Relaxed structures from a DFT study of interstitial C in Al2O3 (R-3c)

They can include metastable forms and reference structures, such as a clean host or a free molecule. Learned potentials proposed many of the starting structures, and made any amorphous part.

The perfect supercell (152 Al and 228 O atoms), relaxed in HSE06:
380
Lattice="4.7596 8.2438 12.9963 -4.7596 8.2438 -12.9963 -11.8989 6.8698 8.6642" pbc="T T T"
Al -4.76 8.244 -11.071
Al -7.139 9.618 -10.589
O -5.488 9.506 -9.747
Al -9.519 10.992 -8.905
Al -4.76 8.244 -8.423
O -3.837 6.87 -7.581
O -6.411 8.132 -7.581
O -4.031 9.73 -7.581
O -6.217 10.992 -7.581
Al -7.139 9.618 -6.739
Al -2.38 6.87 -6.257
Al -9.519 10.992 -6.257
Al -4.76 10.992 -6.257
O -3.302 5.496 -5.415
O -5.488 6.758 -5.415
O -7.868 8.356 -5.415
O -3.108 8.356 -5.415
O -5.682 9.618 -5.415
O -7.868 10.88 -5.415
O -3.108 10.88 -5.415
O -10.248 12.478 -5.415
O -5.488 12.478 -5.415
O -12.822 13.74 -5.415
Al -2.38 4.122 -4.573
Al -4.76 8.244 -4.573
Al -11.899 12.366 -4.573
Al -7.139 12.366 -4.573
Al -2.38 12.366 -4.573
Al -4.76 5.496 -4.091
Al -7.139 9.618 -4.091
Al -2.38 9.618 -4.091
Al -14.279 13.74 -4.091
Al -9.519 13.74 -4.091
Al -4.76 13.74 -4.091
O -1.651 2.86 -3.249
O -1.651 5.384 -3.249
O -4.031 6.982 -3.249
O -6.217 8.244 -3.249
O -1.457 8.244 -3.249
O -8.791 9.506 -3.249
O -4.031 9.506 -3.249
O -11.17 11.104 -3.249
O -6.411 11.104 -3.249
O -1.651 11.104 -3.249
O -13.356 12.366 -3.249
O -8.596 12.366 -3.249
O -3.837 12.366 -3.249
O -11.17 13.628 -3.249
O -6.411 13.628 -3.249
O -1.651 13.628 -3.249
O -13.55 15.226 -3.249
Al -7.139 6.87 -2.407
Al -2.38 6.87 -2.407
Al -9.519 10.992 -2.407
Al -4.76 10.992 -2.407
Al -11.899 15.114 -2.407
Al -7.139 15.114 -2.407
Al -2.38 4.122 -1.925
Al -4.76 8.244 -1.925
Al -11.899 12.366 -1.925
Al -7.139 12.366 -1.925
Al -2.38 12.366 -1.925
Al -14.279 16.488 -1.925
O -0.729 1.486 -1.083
O -0.729 4.01 -1.083
O -3.108 5.608 -1.083
O -5.682 6.87 -1.083
O -0.923 6.87 -1.083
O -7.868 8.132 -1.083
O -3.108 8.132 -1.083
O -10.248 9.73 -1.083
O -5.488 9.73 -1.083
O -0.729 9.73 -1.083
O -12.822 10.992 -1.083
O -8.062 10.992 -1.083
O -3.302 10.992 -1.083
O -10.248 12.254 -1.083
O -5.488 12.254 -1.083
O -0.729 12.254 -1.083
O -12.627 13.852 -1.083
O -7.868 13.852 -1.083
O -3.108 13.852 -1.083
O -15.201 15.114 -1.083
O -10.442 15.114 -1.083
O -5.682 15.114 -1.083
O -0.923 15.114 -1.083
O -12.627 16.376 -1.083
O -7.868 16.376 -1.083
Al -4.76 5.496 -0.241
Al -7.139 9.618 -0.241
Al -2.38 9.618 -0.241
Al -14.279 13.74 -0.241
Al -9.519 13.74 -0.241
Al -4.76 13.74 -0.241
Al 0 2.748 0.241
Al -7.139 6.87 0.241
Al -2.38 6.87 0.241
Al -9.519 10.992 0.241
Al -4.76 10.992 0.241
Al 0 10.992 0.241
Al -11.899 15.114 0.241
Al -7.139 15.114 0.241
Al -2.38 15.114 0.241
O -1.651 2.636 1.083
O -4.031 4.234 1.083
O -6.217 5.496 1.083
O -1.457 5.496 1.083
O -4.031 6.758 1.083
O -6.411 8.356 1.083
O -1.651 8.356 1.083
O -8.596 9.618 1.083
O -3.837 9.618 1.083
O -11.17 10.88 1.083
O -6.411 10.88 1.083
O -1.651 10.88 1.083
O -13.55 12.478 1.083
O -8.791 12.478 1.083
O -4.031 12.478 1.083
O -10.976 13.74 1.083
O -6.217 13.74 1.083
O -1.457 13.74 1.083
O -13.55 15.002 1.083
O -8.791 15.002 1.083
O -4.031 15.002 1.083
O -11.17 16.6 1.083
O -6.411 16.6 1.083
O -1.651 16.6 1.083
O -13.356 17.862 1.083
O -8.596 17.862 1.083
Al -2.38 4.122 1.925
Al -9.519 8.244 1.925
Al -4.76 8.244 1.925
Al 0 8.244 1.925
Al -11.899 12.366 1.925
Al -7.139 12.366 1.925
Al -2.38 12.366 1.925
Al -14.279 16.488 1.925
Al -9.519 16.488 1.925
Al -4.76 16.488 1.925
Al -4.76 5.496 2.407
Al 0 5.496 2.407
Al -11.899 9.618 2.407
Al -7.139 9.618 2.407
Al -2.38 9.618 2.407
Al -9.519 13.74 2.407
Al -4.76 13.74 2.407
Al 0 13.74 2.407
Al -11.899 17.862 2.407
Al -7.139 17.862 2.407
O -3.108 2.86 3.249
O -5.682 4.122 3.249
O -0.923 4.122 3.249
O -7.868 5.384 3.249
O -3.108 5.384 3.249
O -5.488 6.982 3.249
O -0.729 6.982 3.249
O -8.062 8.244 3.249
O -3.302 8.244 3.249
O -10.248 9.506 3.249
O -5.488 9.506 3.249
O -0.729 9.506 3.249
O -12.627 11.104 3.249
O -7.868 11.104 3.249
O -3.108 11.104 3.249
O -10.442 12.366 3.249
O -5.682 12.366 3.249
O -0.923 12.366 3.249
O -12.627 13.628 3.249
O -7.868 13.628 3.249
O -3.108 13.628 3.249
O -10.248 15.226 3.249
O -5.488 15.226 3.249
O -0.729 15.226 3.249
O -12.822 16.488 3.249
O -8.062 16.488 3.249
O -3.302 16.488 3.249
O -10.248 17.749 3.249
O -5.488 17.749 3.249
O -12.627 19.348 3.249
O -7.868 19.348 3.249
Al 0 2.748 4.091
Al -7.139 6.87 4.091
Al -2.38 6.87 4.091
Al -9.519 10.992 4.091
Al -4.76 10.992 4.091
Al 0 10.992 4.091
Al -11.899 15.114 4.091
Al -7.139 15.114 4.091
Al -2.38 15.114 4.091
Al -9.519 19.236 4.091
Al -2.38 4.122 4.573
Al -9.519 8.244 4.573
Al -4.76 8.244 4.573
Al 0 8.244 4.573
Al -11.899 12.366 4.573
Al -7.139 12.366 4.573
Al -2.38 12.366 4.573
Al -9.519 16.488 4.573
Al -4.76 16.488 4.573
Al -11.899 20.609 4.573
O -4.031 4.01 5.415
O 0.729 4.01 5.415
O -6.411 5.608 5.415
O -1.651 5.608 5.415
O -8.596 6.87 5.415
O -3.837 6.87 5.415
O 0.923 6.87 5.415
O -11.17 8.132 5.415
O -6.411 8.132 5.415
O -1.651 8.132 5.415
O -8.791 9.73 5.415
O -4.031 9.73 5.415
O 0.729 9.73 5.415
O -10.976 10.992 5.415
O -6.217 10.992 5.415
O -1.457 10.992 5.415
O -8.791 12.254 5.415
O -4.031 12.254 5.415
O 0.729 12.254 5.415
O -11.17 13.852 5.415
O -6.411 13.852 5.415
O -1.651 13.852 5.415
O -8.596 15.114 5.415
O -3.837 15.114 5.415
O -11.17 16.376 5.415
O -6.411 16.376 5.415
O -8.791 17.974 5.415
O -4.031 17.974 5.415
O -10.976 19.236 5.415
O -6.217 19.236 5.415
O -8.791 20.497 5.415
Al -4.76 5.496 6.257
Al 0 5.496 6.257
Al -11.899 9.618 6.257
Al -7.139 9.618 6.257
Al -2.38 9.618 6.257
Al -9.519 13.74 6.257
Al -4.76 13.74 6.257
Al 0 13.74 6.257
Al -11.899 17.862 6.257
Al -7.139 17.862 6.257
Al -7.139 6.87 6.739
Al -2.38 6.87 6.739
Al 2.38 6.87 6.739
Al -9.519 10.992 6.739
Al -4.76 10.992 6.739
Al 0 10.992 6.739
Al -11.899 15.114 6.739
Al -7.139 15.114 6.739
Al -2.38 15.114 6.739
Al -9.519 19.236 6.739
O -3.302 5.496 7.581
O 1.457 5.496 7.581
O -10.248 6.758 7.581
O -5.488 6.758 7.581
O -0.729 6.758 7.581
O -7.868 8.356 7.581
O -3.108 8.356 7.581
O 1.651 8.356 7.581
O -10.442 9.618 7.581
O -5.682 9.618 7.581
O -0.923 9.618 7.581
O -7.868 10.88 7.581
O -3.108 10.88 7.581
O 1.651 10.88 7.581
O -10.248 12.478 7.581
O -5.488 12.478 7.581
O -0.729 12.478 7.581
O -8.062 13.74 7.581
O -3.302 13.74 7.581
O -10.248 15.002 7.581
O -5.488 15.002 7.581
O -7.868 16.6 7.581
O -10.442 17.862 7.581
O -5.682 17.862 7.581
O -7.868 19.123 7.581
O -10.248 20.722 7.581
Al -9.519 8.244 8.423
Al -4.76 8.244 8.423
Al 0 8.244 8.423
Al -11.899 12.366 8.423
Al -7.139 12.366 8.423
Al -2.38 12.366 8.423
Al -9.519 16.488 8.423
Al -4.76 16.488 8.423
Al -11.899 20.609 8.423
Al -7.139 9.618 8.905
Al -2.38 9.618 8.905
Al 2.38 9.618 8.905
Al -9.519 13.74 8.905
Al -4.76 13.74 8.905
Al -7.139 17.862 8.905
O -4.031 6.982 9.747
O 0.729 6.982 9.747
O -10.976 8.244 9.747
O -6.217 8.244 9.747
O -1.457 8.244 9.747
O 3.302 8.244 9.747
O -8.791 9.506 9.747
O -4.031 9.506 9.747
O 0.729 9.506 9.747
O -11.17 11.104 9.747
O -6.411 11.104 9.747
O -1.651 11.104 9.747
O -8.596 12.366 9.747
O -3.837 12.366 9.747
O 0.923 12.366 9.747
O -11.17 13.628 9.747
O -6.411 13.628 9.747
O -1.651 13.628 9.747
O -8.791 15.226 9.747
O -4.031 15.226 9.747
O -10.976 16.488 9.747
O -6.217 16.488 9.747
O -8.791 17.749 9.747
O -11.17 19.348 9.747
O -11.17 21.871 9.747
Al 2.38 6.87 10.589
Al -9.519 10.992 10.589
Al -4.76 10.992 10.589
Al 0 10.992 10.589
Al -7.139 15.114 10.589
Al -9.519 19.236 10.589
Al -4.76 8.244 11.071
Al 0 8.244 11.071
Al -7.139 12.366 11.071
Al -2.38 12.366 11.071
Al -9.519 16.488 11.071
Al -4.76 16.488 11.071
O 1.651 8.132 11.913
O -10.248 9.73 11.913
O -5.488 9.73 11.913
O -0.729 9.73 11.913
O -8.062 10.992 11.913
O -3.302 10.992 11.913
O 1.457 10.992 11.913
O -10.248 12.254 11.913
O -5.488 12.254 11.913
O -0.729 12.254 11.913
O -7.868 13.852 11.913
O -3.108 13.852 11.913
O -10.442 15.114 11.913
O -5.682 15.114 11.913
O -7.868 16.376 11.913
O -10.248 17.974 11.913
O -10.248 20.497 11.913
Al -7.139 9.618 12.756
Al -2.38 9.618 12.756
Al 2.38 9.618 12.756
Al -9.519 13.74 12.756
Al -4.76 13.74 12.756
Al -7.139 17.862 12.756
Al -9.519 10.992 13.237
Al -4.76 10.992 13.237
Al 0 10.992 13.237
Al -7.139 15.114 13.237
Al -9.519 19.236 13.237
O 0.923 9.618 14.079
O -6.411 10.88 14.079
O -1.651 10.88 14.079
O -8.791 12.478 14.079
O -4.031 12.478 14.079
O -6.217 13.74 14.079
O -8.791 15.002 14.079
O -4.031 15.002 14.079
O -6.411 16.6 14.079
O -8.596 17.862 14.079
Al -7.139 12.366 14.922
Al -2.38 12.366 14.922
Al -9.519 16.488 14.922
Al -4.76 13.74 15.403
O -5.682 12.366 16.245
O -7.868 13.628 16.245
O -5.488 15.226 16.245
O -8.062 16.488 16.245
Al -7.139 15.114 17.088
Al -2.38 12.366 17.569
O -6.411 13.852 18.411
Al -4.76 13.74 19.254
Al -7.139 15.114 19.735

A periodic cell (76 Al, 1 C and 114 O atoms, charge +3, net moment 1 μB), relaxed in HSE06:
191
Lattice="4.7596 10.9917 -4.3321 7.1393 -9.6178 -4.3321 -11.8989 -1.374 -4.3321" pbc="T T T"
Al 0.006 -0.001 -11.07
Al -2.39 1.381 -10.569
Al 2.382 1.37 -10.58
Al 0.007 -2.748 -10.526
O -3.111 -5.382 -9.754
O -3.108 -2.857 -9.762
O 1.454 -0.004 -9.755
O -0.734 1.254 -9.757
O -0.927 4.115 -9.756
O -0.928 -4.122 -9.746
O 1.658 -2.86 -9.737
O -0.734 -1.261 -9.747
O 4.04 -1.253 -9.743
O -3.304 -0.002 -9.75
O 6.225 0.013 -9.742
O 4.031 1.265 -9.737
O 1.648 2.846 -9.748
O -3.115 2.862 -9.745
O -3.094 5.385 -9.744
Al -4.761 -5.49 -8.915
Al 0.004 -5.504 -8.918
Al -2.39 -1.372 -8.909
Al 2.389 -1.368 -8.912
Al 7.115 -1.366 -8.899
Al -4.757 2.745 -8.9
Al -0.006 2.748 -8.919
Al 4.747 2.751 -8.891
Al -2.355 6.859 -8.889
Al -4.759 -8.232 -8.411
Al -2.388 -4.135 -8.433
Al 2.392 -4.123 -8.421
Al -4.768 -0.003 -8.409
Al -0.003 0.015 -8.433
Al 4.751 0.009 -8.411
Al -2.378 4.124 -8.423
Al 2.379 4.099 -8.424
Al -4.726 8.241 -8.365
Al 9.425 -0.014 -8.306
O -3.839 -9.626 -7.596
O -6.414 -8.367 -7.572
O -1.652 -8.36 -7.584
O -4.035 -6.758 -7.594
O 0.729 -6.759 -7.578
O -6.22 -5.497 -7.582
O -1.463 -5.504 -7.582
O 3.308 -5.489 -7.576
O -4.027 -4.232 -7.575
O 0.723 -4.241 -7.597
O 5.493 -4.223 -7.587
O -6.418 -2.639 -7.571
O -1.661 -2.636 -7.597
O 3.11 -2.629 -7.584
O 7.88 -2.615 -7.605
O -3.834 -1.38 -7.569
O 0.924 -1.361 -7.598
O 5.677 -1.372 -7.583
O 10.459 -1.358 -7.605
O -6.423 -0.121 -7.574
O -1.647 -0.115 -7.571
O 3.096 -0.105 -7.569
O 7.821 -0.105 -7.56
O 10.269 1.449 -7.629
O -4.033 1.48 -7.578
O 0.725 1.489 -7.577
O 5.474 1.492 -7.568
O -6.215 2.733 -7.579
O 8.062 2.741 -7.574
O -1.452 2.755 -7.591
O 3.296 2.759 -7.568
O -4.027 4.007 -7.581
O 0.739 4.029 -7.582
O 5.479 4.011 -7.575
O -1.628 5.616 -7.587
O 3.11 5.694 -7.593
O -3.818 6.864 -7.559
O 1.015 6.938 -7.567
O -6.399 8.113 -7.579
O -1.636 8.135 -7.575
O -4.027 9.733 -7.573
O -6.404 5.565 -7.539
Al 0.001 -2.739 -6.88
Al -2.39 -6.888 -6.754
Al -4.766 -2.753 -6.75
Al -2.386 1.386 -6.755
Al -7.136 -6.877 -6.734
Al 2.382 -6.851 -6.735
Al 9.517 -2.754 -6.738
Al 4.761 -2.744 -6.744
Al -7.142 1.369 -6.734
Al 2.372 1.384 -6.742
Al 7.111 1.392 -6.711
Al -4.735 5.48 -6.719
Al 0.004 5.504 -6.74
Al 4.769 5.49 -6.741
Al -2.379 9.617 -6.73
Al -4.789 -5.511 -6.283
Al -0.003 -5.528 -6.282
Al 4.753 -5.487 -6.26
Al -2.382 -1.368 -6.266
Al 2.397 -1.37 -6.273
Al -9.51 2.749 -6.252
Al -4.761 2.747 -6.254
Al -0.002 2.775 -6.276
Al 7.164 6.844 -6.251
Al -2.372 6.877 -6.25
Al 2.309 -9.574 -6.246
Al -7.112 -1.358 -6.249
Al 7.125 -1.372 -6.243
Al 4.749 2.745 -6.246
Al 2.361 6.828 -6.174
O 1.489 -2.784 -5.465
O 4.039 -9.717 -5.392
O 1.637 -8.116 -5.399
O 6.384 -8.075 -5.396
O -0.938 -6.864 -5.403
O 3.829 -6.861 -5.409
O -3.148 -5.663 -5.437
O 1.644 -5.605 -5.421
O 6.407 -5.591 -5.422
O -5.457 -4.009 -5.404
O -0.785 -4.031 -5.445
O 4.044 -4.008 -5.413
O -8.028 -2.739 -5.384
O -3.246 -2.746 -5.366
O 6.218 -2.743 -5.414
O -10.231 -1.482 -5.433
O -5.464 -1.489 -5.417
O -0.701 -1.502 -5.411
O 4.029 -1.489 -5.411
O -7.862 0.111 -5.41
O -3.095 0.113 -5.398
O 1.616 0.062 -5.364
O 6.405 0.114 -5.399
O -10.451 1.365 -5.432
O -5.682 1.375 -5.412
O -0.946 1.413 -5.435
O 3.817 1.361 -5.407
O -7.867 2.632 -5.416
O -3.114 2.645 -5.412
O 1.639 2.619 -5.412
O 6.401 2.636 -5.406
O -5.479 4.232 -5.408
O -0.726 4.249 -5.421
O 4.017 4.24 -5.42
O -3.293 5.502 -5.412
O 1.454 5.485 -5.408
O 6.208 5.499 -5.416
O -0.703 6.774 -5.433
O 4.028 6.762 -5.383
O 6.47 8.33 -5.358
O 1.715 8.421 -5.422
Al -2.458 -4.238 -4.674
Al -0.073 0.069 -4.666
Al 2.428 -4.159 -4.578
Al -9.501 0.014 -4.559
Al -4.765 0.015 -4.584
Al 4.757 -0.009 -4.57
Al -2.375 4.137 -4.579
Al 2.374 4.101 -4.564
Al 4.74 -8.211 -4.542
Al 0.084 -2.892 -4.363
Al 4.862 8.135 -4.432
Al 2.366 -6.875 -4.083
Al -4.764 -2.737 -4.1
Al 4.766 -2.746 -4.096
Al -7.138 1.378 -4.09
Al -2.407 1.42 -4.102
Al 2.393 1.363 -4.095
Al 4.756 5.448 -4.076
Al -0.005 5.509 -4.092
O 0.918 -4.136 -3.293
O -4.063 -1.244 -3.26
O 0.722 1.255 -3.268
O -1.648 2.875 -3.253
O 0.928 4.139 -3.258
O 3.109 -5.388 -3.246
O 3.104 -2.863 -3.24
O -6.223 0.007 -3.243
O -1.437 0.038 -3.235
O 3.278 -0.026 -3.236
O -4.032 1.262 -3.23
O 3.103 2.853 -3.249
O 3.109 5.38 -3.246
O 0.627 -1.475 -3.093
O -1.343 -2.591 -3.038
Al -2.539 -1.194 -2.397
Al -0.011 2.838 -2.414
C -0.3 -2.112 -2.3
Al 2.499 -1.404 -2.311
Al 0.08 0.255 -1.902
O -0.706 -1.36 -1.244

A periodic cell (76 Al, 1 C and 114 O atoms, charge +1, net moment 1 μB), relaxed in HSE06:
191
Lattice="4.7596 10.9917 -4.3321 7.1393 -9.6178 -4.3321 -11.8989 -1.374 -4.3321" pbc="T T T"
Al 0.008 -0.014 -11.09
Al 0.011 -2.751 -10.594
Al -2.376 1.371 -10.589
Al 2.384 1.369 -10.577
O -3.109 -5.38 -9.764
O -0.918 -4.121 -9.771
O -3.098 -2.859 -9.772
O 1.661 -2.862 -9.758
O -0.728 -1.267 -9.771
O -3.298 -0.002 -9.759
O 1.457 -0.013 -9.755
O -0.723 1.251 -9.76
O -3.095 2.851 -9.754
O 1.655 2.852 -9.753
O -0.903 4.11 -9.764
O 4.038 -1.259 -9.731
O 6.213 0.015 -9.747
O 4.03 1.261 -9.735
O -3.058 5.362 -9.75
O -5.25 6.886 -9.626
Al -4.757 -5.475 -8.918
Al 0.011 -5.495 -8.937
Al -2.381 -1.377 -8.921
Al 2.381 -1.381 -8.901
Al 7.141 -1.352 -8.906
Al -4.737 2.73 -8.912
Al 0.006 2.742 -8.925
Al 4.746 2.751 -8.896
Al -2.353 6.858 -8.891
Al -4.756 -8.222 -8.422
Al -2.377 -4.132 -8.446
Al 2.393 -4.123 -8.435
Al -4.769 -0.009 -8.432
Al 0 -0.002 -8.441
Al 4.747 0.001 -8.413
Al 9.498 -0.011 -8.371
Al -2.361 4.123 -8.433
Al 2.388 4.119 -8.422
Al -4.71 8.235 -8.357
O -3.839 -9.62 -7.591
O -6.408 -8.354 -7.586
O -1.647 -8.36 -7.586
O -4.029 -6.754 -7.596
O 0.741 -6.764 -7.594
O -6.216 -5.496 -7.59
O -1.455 -5.52 -7.624
O 3.309 -5.484 -7.584
O -4.031 -4.235 -7.601
O 0.748 -4.246 -7.634
O 5.489 -4.21 -7.588
O -6.422 -2.643 -7.584
O -1.653 -2.634 -7.605
O 3.095 -2.634 -7.574
O 7.878 -2.62 -7.593
O -3.841 -1.374 -7.605
O 0.909 -1.38 -7.582
O 5.682 -1.365 -7.582
O 10.486 -1.384 -7.637
O -6.429 -0.127 -7.587
O -1.645 -0.118 -7.587
O 3.086 -0.116 -7.565
O 7.861 -0.1 -7.571
O -4.028 1.478 -7.595
O 0.729 1.479 -7.588
O 5.483 1.479 -7.573
O 10.246 1.487 -7.602
O -6.204 2.71 -7.577
O 3.299 2.737 -7.582
O -1.448 2.752 -7.605
O 8.057 2.762 -7.58
O -4.012 4 -7.59
O 0.737 4.018 -7.589
O 5.484 3.993 -7.579
O -6.378 5.526 -7.551
O -1.623 5.609 -7.584
O 3.118 5.596 -7.565
O 0.966 6.915 -7.566
O -6.392 8.096 -7.607
O -1.627 8.138 -7.573
O -4.019 9.733 -7.556
O -3.788 6.866 -7.535
Al -2.381 -6.877 -6.753
Al 0.004 -2.782 -6.807
Al 9.531 -2.75 -6.761
Al -4.767 -2.749 -6.761
Al -2.381 1.381 -6.774
Al -7.12 -6.878 -6.741
Al 2.391 -6.849 -6.741
Al 4.753 -2.732 -6.742
Al -7.147 1.357 -6.738
Al 2.368 1.377 -6.746
Al 7.136 1.383 -6.735
Al -4.72 5.474 -6.727
Al 0.023 5.516 -6.746
Al 4.758 5.453 -6.721
Al -2.372 9.613 -6.727
Al 2.304 -9.569 -6.254
Al -4.769 -5.5 -6.278
Al 0.02 -5.55 -6.311
Al 4.744 -5.465 -6.261
Al -7.126 -1.365 -6.253
Al -2.397 -1.375 -6.275
Al 7.138 -1.372 -6.258
Al -9.51 2.748 -6.259
Al -4.76 2.739 -6.268
Al 4.756 2.71 -6.253
Al 0 2.781 -6.289
Al 7.193 6.814 -6.254
Al 2.355 -1.383 -6.243
Al -2.36 6.878 -6.248
Al 2.399 6.871 -6.233
O -0.709 -4.072 -5.572
O -3.34 -2.743 -5.472
O -0.947 1.427 -5.467
O 3.951 -9.655 -5.414
O 1.627 -8.104 -5.413
O 6.388 -8.023 -5.42
O -0.928 -6.877 -5.425
O 3.829 -6.846 -5.42
O -3.119 -5.63 -5.44
O 1.651 -5.601 -5.423
O 6.406 -5.563 -5.432
O -5.477 -4.017 -5.417
O 4.015 -3.997 -5.412
O -8.009 -2.726 -5.379
O 1.418 -2.742 -5.385
O 6.209 -2.736 -5.42
O -10.219 -1.468 -5.38
O -5.488 -1.478 -5.423
O -0.747 -1.497 -5.376
O 4.012 -1.49 -5.413
O -7.863 0.113 -5.411
O -3.115 0.127 -5.441
O 1.592 0.065 -5.352
O 6.404 0.107 -5.414
O 3.81 1.336 -5.412
O -10.446 1.377 -5.426
O -5.682 1.368 -5.423
O -7.859 2.628 -5.425
O 1.639 2.617 -5.423
O 6.412 2.619 -5.414
O -3.113 2.656 -5.428
O -5.469 4.222 -5.425
O 4.034 4.154 -5.396
O -0.722 4.253 -5.426
O -3.288 5.502 -5.41
O 1.462 5.501 -5.416
O 6.234 5.46 -5.419
O -0.71 6.777 -5.417
O 1.674 8.422 -5.395
O 4.027 6.593 -5.347
Al -2.399 -4.156 -4.686
Al -0.111 0.073 -4.659
Al 4.733 -8.203 -4.562
Al 2.361 -4.115 -4.566
Al -4.764 0.006 -4.593
Al 4.754 -0.022 -4.571
Al -2.368 4.144 -4.58
Al 2.372 4.103 -4.58
Al -9.498 0.016 -4.55
Al 4.962 8.015 -4.548
Al -0.141 -2.913 -4.207
Al 2.364 -6.861 -4.092
Al 4.75 -2.756 -4.097
Al -4.749 -2.745 -4.11
Al -7.135 1.377 -4.099
Al -2.423 1.439 -4.131
Al 2.384 1.352 -4.093
Al 4.751 5.398 -4.077
Al 0.002 5.521 -4.103
O -4.045 -1.238 -3.278
O -1.472 0.089 -3.327
O -4.046 1.28 -3.261
O 0.719 1.279 -3.269
O -1.656 2.893 -3.269
O 0.922 4.139 -3.268
O 3.113 -5.385 -3.249
O 0.894 -4.141 -3.249
O 3.101 -2.865 -3.241
O -6.226 0.007 -3.245
O 3.264 -0.036 -3.226
O 3.095 2.837 -3.245
O 3.107 5.351 -3.235
O 0.593 -1.426 -2.825
O -1.282 -2.568 -2.693
Al -2.498 -1.137 -2.399
Al -0.023 2.847 -2.418
Al 2.46 -1.426 -2.287
Al 0.097 0.266 -1.908
C -0.325 -2.036 -1.822
O -0.995 -0.983 -1.171
